Relaxed surfaces of Hf3S2 (I4/mmm)

Miller indices refer to the conventional cell with roughly a = 3.5 Å, c = 15.9 Å. A slab's termination, or an adsorbate's site, needn't be the most stable one. Unless it was free, the lattice is the bulk crystal's, which may come from another functional.

A (001) slab (6 Hf and 4 S atoms), relaxed in r2SCAN+D4:
10
Lattice="3.4775 0 0 0 3.4775 0 0 0 28.125" pbc="T T F"
S 0 0 7.501
Hf 1.739 1.739 8.393
Hf 0 0 10.223
Hf 1.739 1.739 12.109
S 0 0 12.922
S 1.739 1.739 15.203
Hf 0 0 16.016
Hf 1.739 1.739 17.902
Hf 0 0 19.732
S 1.739 1.739 20.624
